Relaxed surfaces of SrRh2P2 (I4/mmm)

Miller indices refer to the conventional cell with roughly a = 3.9 Å, c = 11.8 Å. A slab's termination, or an adsorbate's site, needn't be the most stable one. Unless it was free, the lattice is the bulk crystal's, which may come from another functional.

A (001) slab (12 P, 12 Rh and 6 Sr atoms), relaxed in r2SCAN:
30
Lattice="5.5532 0 0 0 5.5532 0 0 0 33.3477" pbc="T T F"
Sr 0 0 8.108
P 2.777 0 9.378
P 0 2.777 9.388
Rh 1.4 1.398 10.695
Rh 4.153 1.398 10.695
Rh 1.4 4.155 10.695
Rh 4.153 4.155 10.695
P 0 0 11.902
P 2.777 2.777 12.04
Sr 2.777 0 13.702
Sr 0 2.777 13.691
P 0 0 15.373
P 2.777 2.777 15.401
Rh 1.385 1.388 16.674
Rh 4.168 1.388 16.674
Rh 1.385 4.165 16.674
Rh 4.168 4.165 16.674
P 2.777 0 17.947
P 0 2.777 17.975
Sr 2.777 2.777 19.646
Sr 0 0 19.657
P 2.777 0 21.308
P 0 2.777 21.446
Rh 1.4 1.378 22.652
Rh 4.153 1.378 22.652
Rh 1.4 4.175 22.652
Rh 4.153 4.175 22.652
P 0 0 23.96
P 2.777 2.777 23.97
Sr 0 2.777 25.24

A (001) slab (6 P, 6 Rh and 3 Sr atoms), relaxed in r2SCAN with the first 7 atoms held:
15
Lattice="3.9267 0 0 0 3.9267 0 0 0 31.6416" pbc="T T F"
Sr 0 0 11.976
P 1.963 1.963 13.683
Rh 1.963 0 14.968
Rh 0 1.963 14.968
P 0 0 16.253
Sr 1.963 1.963 17.959
P 0 0 19.665
P 0 0 7.697
Rh 1.963 0 8.942
Rh 0 1.963 8.942
P 1.963 1.963 10.204
Rh 1.963 0 20.961
Rh 0 1.963 20.961
P 1.963 1.963 22.289
Sr 0 0 23.688

A (103) slab (12 P, 12 Rh and 6 Sr atoms), relaxed in r2SCAN:
30
Lattice="3.9267 0 0 -1.9633 8.3954 0 0 0 30.7898" pbc="T T F"
Rh 1.963 2.35 8.061
P 0 3.361 8.182
P 1.963 0.048 8.273
Sr 1.963 5.862 8.452
Rh 0 0.797 9.187
Rh 0 7.767 10.547
P 0 5.47 10.967
Sr 1.963 2.937 11.155
P 0 0.287 11.406
Rh 1.963 6.371 11.901
Rh 0 5.015 13.302
P 0 2.723 13.795
Sr 1.963 0.135 13.998
P 1.963 5.928 14.199
Rh 1.963 3.641 14.694
Rh 0 2.262 16.095
P 1.963 8.37 16.59
Sr 0 5.767 16.791
P 1.963 3.179 16.995
Rh 1.963 0.887 17.488
Rh 1.963 7.927 18.888
P 1.963 5.615 19.384
Sr 0 2.965 19.634
P 1.963 0.433 19.823
Rh 0 6.531 20.243
Rh 1.963 5.105 21.603
Sr 0 0.041 22.338
P 0 5.855 22.517
P 1.963 2.541 22.608
Rh 0 3.552 22.729

A (105) slab (24 P, 24 Rh and 12 Sr atoms), relaxed in r2SCAN:
60
Lattice="7.8534 0 0 -1.9633 11.496 0 0 0 27.6607" pbc="T T F"
Sr 0.001 0.506 7.979
P 1.953 2.798 8.334
P 5.9 2.795 8.339
Rh 1.918 5.054 8.593
Rh 5.935 5.053 8.593
P 0 6.137 8.753
P 3.925 5.849 9.06
Rh 0 3.292 9.427
Rh 3.926 3.34 9.374
Sr 1.964 8.254 9.815
Sr 5.887 8.195 9.906
P -0.022 10.717 10.098
P 3.95 10.701 10.08
Rh 1.979 1.567 10.339
Rh 5.873 1.559 10.336
Rh 1.965 11.346 11.244
Rh 5.887 11.373 11.288
P -0.002 2.218 11.416
P 3.926 2.231 11.392
Sr 1.974 4.849 11.79
Sr 5.881 4.83 11.798
P -0.001 7.334 12.187
P 3.927 7.354 12.23
Rh -0.003 9.686 12.273
Rh 3.929 9.698 12.28
Rh 1.96 8.015 13.301
Rh 5.893 8.011 13.321
P 1.959 10.362 13.347
P 5.893 10.337 13.37
Sr 1.972 1.434 13.824
Sr 5.881 1.44 13.837
P -0.003 4.033 14.291
P 3.931 4.008 14.314
Rh -0.003 6.359 14.34
Rh 3.93 6.355 14.36
Rh 1.961 4.672 15.381
Rh 5.893 4.684 15.387
P 1.963 7.015 15.431
P 5.891 7.036 15.473
Sr 0.009 9.539 15.863
Sr 3.916 9.52 15.871
P 0.002 0.656 16.244
P 3.927 0.643 16.268
Rh 0.003 2.997 16.373
Rh 3.925 3.024 16.417
Rh 1.981 1.314 17.325
Rh 5.875 1.307 17.322
P 1.94 3.669 17.581
P 5.912 3.652 17.563
Sr 3.926 6.115 17.846
Sr 0.003 6.175 17.755
Rh 5.89 11.078 18.233
Rh 1.964 11.03 18.287
P 1.965 8.521 18.601
P 5.89 8.232 18.908
Rh -0.045 9.317 19.068
Rh 3.972 9.315 19.067
P 1.954 0.079 19.322
P 5.901 0.076 19.327
Sr -0.001 2.368 19.682

A (116) slab (14 P, 14 Rh and 7 Sr atoms), relaxed in r2SCAN:
35
Lattice="5.5532 0 0 0 10.2555 0 0 0 25.5863" pbc="T T F"
P 0 4.831 7.868
Sr 0 1.511 8.031
P 0 8.492 8.152
Rh 1.337 6.625 8.283
Rh 4.216 6.625 8.283
P 2.777 2.195 9.203
Rh 1.407 4.094 9.567
Rh 4.146 4.094 9.567
Sr 2.777 9.295 9.595
P 2.777 5.996 9.881
P 0 10.211 10.926
Rh 1.395 1.804 11.116
Rh 4.158 1.804 11.116
Sr 0 6.981 11.208
P 0 3.689 11.355
P 2.777 7.98 12.606
Sr 2.777 4.725 12.793
Rh 1.384 9.852 12.793
Rh 4.169 9.852 12.793
P 2.777 1.469 12.98
P 0 5.761 14.232
Sr 0 2.469 14.379
Rh 1.395 7.645 14.47
Rh 4.158 7.645 14.47
P 0 9.494 14.661
P 2.777 3.453 15.705
Sr 2.777 0.154 15.991
Rh 1.407 5.355 16.019
Rh 4.146 5.355 16.019
P 2.777 7.254 16.384
Rh 1.337 2.824 17.304
Rh 4.216 2.824 17.304
P 0 0.958 17.434
Sr 0 7.939 17.556
P 0 4.618 17.719
